Relaxed structures: amorphous Zr54La30Nb16 oxide

A learned potential made each cell by melting and quenching, and DFT then relaxed it at 0 K.

A cell of the glass, with its volume free (La10Nb6O66Zr18), relaxed in r2SCAN+rVV10:
100
Lattice="11.2253 0 0 0 11.2253 0 0 0 11.2253" pbc="T T T"
O 9.787 1.123 0.327
O 7.215 -0.001 0.354
O 0.839 8.084 0.404
O 3.906 7.442 0.691
O 3.261 10.049 0.799
O 9.443 5.833 0.882
O 6.569 5.975 0.898
Zr 0.223 6.231 0.89
Zr 5.19 4.113 1.175
O 6.621 8.627 1.204
O 9.58 9.837 1.213
O 0.862 1.385 1.271
O 5.718 2.142 1.406
Zr 10.395 2.983 1.373
O 8.447 3.447 1.394
O 0.715 4.276 1.597
Zr 2.196 8.514 1.783
O 3.36 3.129 1.856
La 3.569 0.789 2.055
Zr 10.767 0.182 2.232
Nb 8.083 5.416 2.373
Zr 5.367 7.279 2.385
O 1.344 6.669 2.493
Zr 7.254 10.132 2.536
O 4.456 5.464 2.609
O 8.54 0.555 2.736
O 1.301 10.154 2.71
Zr 7.171 2.059 2.913
O 6.753 4.153 2.942
O 5.942 0.313 3.106
O 10.457 2.116 3.136
O 3.539 7.911 3.289
La 2.433 4.695 3.374
O 9.603 5.372 3.432
O 7.285 6.827 3.361
O 5.885 8.91 3.647
O 1.997 1.428 3.907
O 8.433 9.547 4.2
O 3.617 10.648 4.235
O 10.957 11.047 4.394
Nb 1.716 10.942 4.663
O 6.684 2.13 4.905
Zr 4.041 8.695 5.066
O 9.119 3.587 5.339
Zr 7.142 8.179 5.274
La 11.156 2.318 5.375
O 5.382 7.032 5.369
O 3.309 3.731 5.495
Zr 9.799 5.403 5.516
O 1.988 9.184 5.522
La 5.066 0.801 5.631
O 0.449 4.726 5.682
O 8.85 7.207 5.741
Nb 9.521 10.356 5.716
O 5.631 9.756 5.992
O 9.268 0.884 6.138
O 1.799 0.653 6.384
O 10.825 9.546 6.751
O 8.106 9.639 6.775
O 3.535 7.891 6.923
La 7.842 2.705 6.958
Nb 3.792 3.818 7.239
O 5.586 4.59 7.22
Zr 5.062 6.587 7.417
O 6.666 7.832 7.538
O 4.422 2.064 7.636
O 9.484 5.312 7.625
Zr 1.66 8.708 7.582
O 10.517 2.62 7.731
O 6.703 0.631 7.76
O 0.402 7.245 7.953
Zr 6.24 9.948 7.983
O 3.237 5.512 8.103
La 9.261 7.826 8.061
O 4.196 10.718 8.061
La 0.526 4.905 8.223
Zr 2.573 0.996 8.315
O 2.226 3.128 8.269
O 1.78 10.354 8.785
O 8.312 2.356 9.313
O 9.765 11.159 9.276
Nb 10.291 1.779 9.391
O 2.752 8.144 9.359
O 5.231 6.671 9.512
O 0.911 1.42 9.562
O 7.957 9.343 9.733
O 8.152 6.792 9.821
O 5.442 9.412 9.856
Zr 3.481 9.916 10.015
La 5.997 1.55 10.087
O 3.558 0.986 10.279
La 8.249 4.579 10.281
Zr 3.305 6.386 10.275
O 10.622 3.478 10.454
O 6.183 3.682 10.55
O 1.328 5.576 10.467
Zr 6.619 7.776 10.573
Nb 8.842 10.644 10.915
La 1.999 3.061 11.027
O 3.798 4.561 10.953

A cell of the glass, with its volume free (La11Nb5O67Zr19), relaxed in r2SCAN+rVV10:
102
Lattice="11.3019 0 0 0 11.3019 0 0 0 11.3019" pbc="T T T"
La 0.734 7.7 0.113
La 0.109 0.799 0.159
O 1.172 2.99 0.26
Zr 7.61 0.288 0.497
O 7.648 2.513 0.703
O 5.199 7.298 0.694
O 10.201 3.944 0.779
O 2.508 5.74 0.847
O 2.237 11.157 0.787
Nb 4.354 5.612 1.011
La 7.624 8.067 1.189
O 5.266 3.975 1.322
Nb 8.449 4.145 1.255
O 8.847 10.304 1.767
O 6.405 0.335 2.069
O 7.802 5.817 2.077
La 0.864 4.294 2.18
O 0.148 6.586 2.208
O 0.258 11.2 2.389
La 4.636 1.897 2.516
O 2.012 8.76 2.531
O 4.049 10.689 2.583
Nb 2.204 10.731 2.717
O 4.288 5.998 2.939
O 6.606 8.934 3.016
O 8.711 3.57 3.135
O 2.322 1.473 3.253
La 4.446 8.394 3.405
Zr 9.923 10.598 3.459
O 8.606 1.042 3.647
Zr 0.951 7.44 3.833
Zr 6.766 10.786 3.972
O 1.708 5.327 4.099
O 10.802 8.873 4.081
O 0.011 2.959 4.178
La 7.402 5.426 4.321
O 5.882 1.337 4.436
Nb 9.543 2.356 4.603
O 4.364 3.605 4.651
O 2.304 10.593 4.71
Zr 3.678 5.452 4.847
O 10.76 0.612 4.932
O 8.43 10.074 4.875
O 2.772 7.573 5.01
Zr 1.39 1.223 5.108
O 5.158 9.933 5.084
O 5.442 6.536 5.354
O 9.312 4.308 5.474
O 0.277 6.968 5.797
O 8.084 7.083 5.797
O 3.454 1.407 6.045
Zr 5.341 2.34 6.075
O 6.718 3.837 6.109
La 0.279 4.617 6.134
La 9.764 8.692 6.33
Zr 3.83 10.696 6.399
O 9.224 2.062 6.522
O 1.262 2.605 6.581
O 2.618 5.394 6.662
O 5.745 0.477 6.986
Zr 1.986 7.442 7.03
O 1.691 0.108 7.08
Zr 6.492 7.151 7.108
Zr 8.336 4.021 7.334
O 3.008 9.123 7.474
O 0.44 8.406 7.908
Zr 2.514 1.866 8.025
O 4.329 3.084 8.019
O 4.845 6.372 7.961
O 5.914 8.85 8.098
O 10.093 4.805 8.226
O 7.507 5.684 8.223
O 10.524 10.734 8.187
O 8.081 10.758 8.277
Zr 9.307 1.118 8.415
O 8.857 7.988 8.442
O 3.932 0.185 8.607
Zr 3.492 4.986 8.562
Zr 1.19 10.122 8.645
O 7.846 2.648 8.678
Zr 6.143 10.813 8.775
O 1.856 3.723 8.885
O 2.369 6.686 8.97
O 10.696 2.236 9.393
Zr 9.181 6.251 9.547
O 1.767 0.751 9.662
La 4.294 7.996 9.732
Zr 9.301 9.593 9.753
Zr 0.229 3.897 10.063
O 6.53 0.906 10.182
O 2.459 9.36 10.156
La 6.045 3.161 10.267
O 4.501 5.134 10.338
O 11.102 5.869 10.341
O 9.275 0.372 10.504
O 11.245 9.798 10.481
O 4.939 10.142 10.532
Nb 3.476 0.013 10.612
O 8.038 5.094 10.833
O 7.484 9.725 10.76
O 9.477 7.815 10.961
O 4.203 1.59 11.265

A cell of the glass, with its volume free (La10Nb6O68Zr19), relaxed in r2SCAN+rVV10:
103
Lattice="11.1565 0 0 0 11.1565 0 0 0 11.1565" pbc="T T T"
O 8.617 2.609 0.164
Zr 6.017 6.48 0.244
O 7.133 0.094 0.318
O 4.045 6.586 0.38
La 9.437 0.268 0.528
La 1.95 1.338 0.542
O 6.698 8.423 0.51
Zr 5.547 10.116 0.638
O 4.459 0.888 0.657
O 1.609 5.733 0.651
O 3.498 9.484 0.729
O 5.459 4.424 0.863
Zr 3.492 4.695 1.142
O 9.807 6.357 1.224
O 0.885 9.966 1.729
O 3.331 2.81 2.032
O 10.987 1.524 2.051
La 7.736 4.244 2.111
O 6.843 6.312 2.123
Zr 0.436 6.23 2.279
La 8.37 8.028 2.382
O 2.113 7.569 2.545
O 9.145 10.27 2.463
Nb 4.512 1.369 2.628
Zr 2.753 9.606 2.579
O 6.026 2.442 2.683
O 0.004 4.322 2.743
O 5.133 10.601 2.707
O 2.548 0.488 2.855
O 3.348 5.268 3.132
O 10.708 7.939 3.243
Zr 10.895 10.101 3.405
Nb 10.843 2.637 3.569
O 8.976 3.194 3.767
O 3.958 8.55 3.908
Nb 3.008 6.877 4.147
O 6.972 8.313 4.306
O 1.499 2.81 4.374
O 1.073 6.191 4.439
O 8.829 6.394 4.431
O 4.15 1.341 4.535
O 10.943 0.711 4.562
O 6.909 4.793 4.58
O 1.619 9.85 4.579
La 4.742 3.889 4.799
O 4.809 6.362 4.93
Zr 2.123 0.791 5.062
La 5.51 10.019 5.106
Nb 6.758 6.689 5.238
O 9.893 9.423 5.186
Zr 10.524 7.279 5.259
O 10.495 3.053 5.617
Zr 8.864 4.365 5.609
O 7.92 0.721 6.033
O 2.691 7.524 6.008
Zr 1.068 4.13 6.077
O 2.977 4.823 6.224
Zr 9.797 0.02 6.325
O 10.576 5.445 6.266
O 3.386 10.672 6.442
O 5.335 2.42 6.529
O 5.82 7.965 6.625
O 2.203 2.134 6.686
O 7.854 6.196 6.723
O 0.803 11.063 6.805
O 7.728 3.366 6.933
Zr 1.851 9.199 6.905
O 0.117 8.066 6.993
O 5.403 5.153 7.109
Zr 4.135 6.727 7.275
O 6.051 10.747 7.322
Nb 6.818 1.632 7.355
O 10.145 1.498 7.824
O 9.315 9.834 7.881
Zr 0.987 1.404 8.226
La 3.885 3.427 8.225
O 1.005 3.659 8.204
O 3.45 8.667 8.184
Zr 4.234 10.886 8.394
Zr 7.04 5.199 8.465
La 7.031 8.85 8.604
O 5.216 1.433 8.819
O 9.024 4.568 8.78
O 2.938 5.931 8.822
Nb 10.454 8.663 8.93
O 1.073 9.432 8.937
O 7.806 1.659 9.006
O 8.9 7.373 9.053
O 5.917 6.838 9.192
O 2.63 0.754 9.265
O 5.869 3.876 9.289
Zr 9.561 2.757 9.485
O 0.269 6.855 9.71
Zr 1.343 4.947 9.823
O 5.192 9.826 9.795
O 0.075 1.554 10.173
Zr 9.58 5.925 10.368
La 2.564 8.011 10.365
O 10.754 4.262 10.549
O 9.95 9.387 10.542
O 2.728 3.608 10.605
O 7.645 5.433 10.73
La 6.255 2.242 10.859

A cell of the glass, with its volume free (La11Nb5O67Zr19), relaxed in r2SCAN+rVV10:
102
Lattice="11.3077 0 0 0 11.3077 0 0 0 11.3077" pbc="T T T"
Zr 8.376 1.547 0.137
O 0.776 10.351 0.089
Zr 7.411 4.744 0.159
O 1.487 6.85 0.276
Zr 0.6 1.269 0.393
La 0.105 5.044 0.494
O 6.871 0.26 0.671
O 5.485 5.257 0.822
O 9.883 8.071 0.808
O 5.269 9.298 0.775
Zr 4.565 3.404 1.038
O 6.773 2.961 1.194
O 11.038 2.933 1.314
O 8.833 5.398 1.377
O 4.588 1.37 1.653
O 3.473 7.652 1.816
La 1.073 8.464 1.815
O 8.687 1.223 2.132
O 0.913 0.814 2.284
Zr 6.54 1.223 2.511
Zr 9.292 6.967 2.515
Nb 4.613 9.168 2.474
O 3.373 3.68 2.621
O 11.226 6.308 2.567
O 3.042 10.086 2.903
O 7.728 8.074 3.171
O 5.857 10.635 3.266
La 10.526 2.369 3.403
La 3.436 5.88 3.417
La 2.914 1.338 3.539
O 10.492 8.587 3.62
La 8.702 10.047 3.95
O 4.761 7.983 3.991
O 1.782 7.487 4.076
O 5.385 1.995 4.211
O 5.557 5.031 4.151
O 1.205 2.676 4.427
O 7.56 0.865 4.451
O 9.176 6.182 4.574
Zr 11.275 7.149 4.915
O 8.75 3.413 5.003
O 0.248 5.094 5.038
O 10.005 0.687 5.136
La 6.61 7.045 5.06
Zr 5.904 11.278 5.335
La 2.755 9.136 5.381
Zr 5.08 3.625 5.461
O 6.736 9.45 5.563
O 3.95 11.213 5.573
O 3.326 4.982 5.704
O 1.335 11.233 5.738
O 3.338 2.44 5.875
Nb 9.704 4.832 5.984
Zr 8.425 1.693 6.13
Zr 1.576 3.677 6.085
O 9.409 9.632 6.306
O 0.843 8.294 6.486
O 10.804 3.416 6.704
O 4.153 7.604 6.665
Zr 10.864 10.957 6.712
O 5.656 5.326 6.829
O 10.439 6.491 6.847
O 7.153 0.239 6.943
O 6.417 2.718 6.876
Zr 2.71 0.735 7.102
O 7.416 7.55 7.329
O 8.542 4.709 7.507
Nb 3.713 5.787 7.549
O 9.645 1.034 7.642
O 1.709 5.29 7.554
Zr 7.692 9.58 7.583
O 1.685 2.435 7.836
O 2.985 10.048 7.783
Zr 0.647 6.973 8.147
O 4.294 1.343 8.354
O 4.003 4.084 8.402
Zr 7.003 5.889 8.356
O 0.84 11.293 8.374
Zr 4.305 8.655 8.453
Nb 5.838 2.559 8.749
O 5.9 9.758 8.728
O 2.717 7.086 8.763
La 10.378 2.842 8.939
O 5.117 6.706 8.983
O 8.852 9.293 9.183
O 0.353 8.699 9.328
O 6.491 4.201 9.525
O 7.061 1.485 9.564
Zr 2.762 2.815 9.644
O 10.708 6.195 9.611
Nb 1.549 10.125 9.734
O 7.893 6.462 10.185
Zr 9.526 7.774 10.214
O 3.253 9.303 10.213
O 0.849 3.026 10.348
O 2.384 0.857 10.461
O 4.689 2.432 10.485
O 10.146 0.993 10.701
O 8.812 3.437 10.692
La 4.971 11.264 10.755
La 3.707 6.605 11.065
O 3.022 4.26 11.164

A cell of the glass, with its volume free (La10Nb6O66Zr18), relaxed in r2SCAN+rVV10:
100
Lattice="10.9767 0 0 0 10.9767 0 0 0 10.9767" pbc="T T T"
O 10 0.208 0.042
O 3.472 6.146 0.038
O 1.128 2.943 0.15
O 7.313 0.825 0.235
O 6.79 7.538 0.194
Zr 5.612 1.984 0.346
O 8.515 5.291 0.366
O 0.829 5.438 0.725
O 1.659 0.418 0.863
O 0.401 8.352 1.29
O 8.852 9.124 1.331
O 6.036 9.704 1.45
Zr 2.569 2.156 1.509
La 4.885 7.36 1.531
O 6.451 3.372 1.562
O 4.301 1.144 1.704
O 9.594 3.459 1.722
Zr 8.601 0.12 1.751
O 2.776 4.199 1.84
O 3.351 9.513 1.759
Nb 0.573 6.676 2.098
Zr 7.885 4.599 2.167
O 10.393 0.202 2.639
O 6.983 6.493 2.703
Nb 4.954 10.447 2.781
O 9.849 6.457 2.856
La 1.34 9.944 3.11
O 1.821 7.484 3.225
Zr 8.441 7.943 3.216
O 4.107 5.7 3.323
O 6.05 0.696 3.525
O 2.064 2.301 3.451
O 7.981 9.913 3.517
La 10.544 2.86 3.748
O 1.018 5.01 3.69
O 8.599 1.354 3.774
Nb 2.869 4.428 3.859
O 4.924 8.871 3.928
O 3.354 0.049 4.174
O 8.133 4.14 4.169
O 10.226 8.924 4.273
O 4.261 3.042 4.552
Nb 9.433 10.717 4.613
La 5.743 6.374 4.879
O 0.178 0.532 4.987
La 6.783 2.292 5.002
O 7.84 7.477 5.061
Nb 3.211 1.632 5.394
La 0.945 7.017 5.412
O 2.841 5.317 5.696
O 2.111 8.987 5.663
O 1.705 2.896 5.78
Zr 4.027 9.546 5.785
O 9.872 2.739 6.082
O 4.814 0.486 6.171
O 8.627 10.935 6.288
O 6.099 4.717 6.354
O 5.122 7.979 6.421
O 2.19 0.45 6.639
Zr 0.326 1.568 6.812
La 8.678 4.635 6.751
O 0.203 5.299 6.844
La 7.732 8.771 7.087
O 3.906 2.538 7.221
O 7.272 2.689 7.326
O 10.718 8.429 7.276
Zr 2.005 4.245 7.444
Zr 1.401 9.538 7.742
O 8.708 6.816 7.779
O 3.566 9.604 7.913
Zr 5.521 3.77 8.036
O 1.86 7.346 7.953
O 10.874 0.184 8.25
Zr 4.394 0.644 8.332
O 1.14 2.632 8.326
O 6.246 10.564 8.369
Zr 10.834 6.631 8.457
La 4.216 7.153 8.551
O 3.591 4.713 8.714
La 8.185 1.027 8.834
O 6.448 7.889 8.783
O 9.461 4.929 9.015
O 6.393 5.136 9.177
O 5.739 2.136 9.284
O 1.156 5.037 9.347
O 2.538 0.607 9.372
O 8.403 9.549 9.534
Zr 7.826 6.454 9.74
O 9.855 2.431 9.798
O 1.165 9.364 9.85
Zr 0.603 1.217 10.04
O 9.919 7.242 10.137
Zr 6.36 9.427 10.24
O 4.776 0.039 10.377
O 4.346 8.529 10.419
Zr 10.207 4.153 10.739
Nb 2.574 4.617 10.701
Zr 10.124 9.168 10.695
Zr 2.979 10.038 10.777
O 3.761 3.049 10.874

A cell of the glass, with its volume free (La11Nb5O67Zr19), relaxed in r2SCAN+rVV10:
102
Lattice="11.241 0 0 0 11.241 0 0 0 11.241" pbc="T T T"
O 7.733 0.419 0.04
Nb 1.022 1.213 0.068
O 10.516 1.785 0.131
Nb 6.919 5.315 0.47
Nb 0.86 6.06 0.455
Zr 6.966 9.533 0.539
La 10.981 9.203 0.638
O 5.415 1.995 0.826
O 7.854 3.741 0.768
La 3.975 7.483 0.798
Zr 3.984 0.594 0.905
O 2.622 2.232 0.878
O 2.63 5.459 1.246
O 1.793 8.495 1.336
O 8.82 9.329 1.295
O 7.902 6.581 1.43
O 0.994 0.028 1.684
O 5.626 5.541 2.139
O 0.015 6.497 2.08
O 5.978 8.439 2.112
La 7.502 1.802 2.153
La 3.751 3.987 2.612
O 3.722 10.757 2.585
O 6.86 10.699 2.677
O 9.432 0.547 2.868
O 0.936 2.694 3.066
Zr 6.899 6.841 3.162
O 3.652 8.056 3.218
O 10.862 9.367 3.171
Zr 1.975 9.473 3.173
Zr 8.765 9.876 3.262
Zr 0.082 0.918 3.387
O 8.738 7.747 3.593
O 5.658 2.949 3.73
Zr 5.196 9.717 3.67
O 8.315 3.296 3.905
Zr 10.667 7.201 3.907
O 2.52 4.643 4.461
O 1.282 7.993 4.488
O 1.322 11.041 4.502
O 10.606 5.264 4.614
O 6.204 8.205 4.626
Zr 0.709 3.739 4.746
O 7.082 5.624 4.922
Nb 6.89 3.586 5.004
O 3.427 9.616 5.009
O 10.723 1.857 5.145
O 8.678 10.117 5.231
O 5.615 11.051 5.207
Zr 3.176 7.574 5.277
O 4.557 6.106 5.371
La 3.356 0.492 5.938
O 7.428 1.797 5.894
O 10.162 7.468 5.941
O 2.161 2.69 6.064
Zr 6.222 7.218 6.347
O 5.287 3.696 6.41
La 10.888 9.659 6.421
Zr 7.265 10.954 6.433
Zr 3.441 4.591 6.472
Zr 9.357 2.237 6.572
Zr 9.649 5.608 6.609
O 2.162 6.329 6.601
O 11.027 3.811 6.684
O 8.271 4.028 6.73
O 6.818 9.045 7.039
O 4.359 7.955 7.147
O 9.215 0.302 7.212
O 1.27 0.563 7.48
O 7.819 6.605 7.539
O 1.595 8.854 7.67
Nb 1.011 2.491 7.794
O 3.804 10.979 8.033
O 2.122 4.014 8.123
O 4.192 5.542 8.228
O 10.39 2.254 8.45
Zr 2.729 7.187 8.394
O 6.761 0.135 8.475
La 6.349 4.399 8.477
O 10.173 5.743 8.481
O 10.061 9.013 8.464
La 5.439 9.36 8.906
Zr 2.158 10.382 8.952
Zr 9.118 7.451 9.224
O 4.913 2.669 9.304
O 7.725 2.613 9.377
La 9.249 11.228 9.505
O 1.51 2.157 9.647
O 3.233 8.745 9.694
Zr 6.262 1.387 10.042
O 8.036 9.047 10.045
O 7.936 5.665 10.095
La 9.617 3.829 10.183
La 3.179 3.99 10.217
O 2.154 6.35 10.161
O 0.341 10.873 10.191
O 10.695 7.142 10.724
O 2.703 0.031 10.759
O 5.27 5.085 10.781
O 5.82 8.048 10.838
O 5.331 10.772 10.995
O 0.417 4.384 11.228
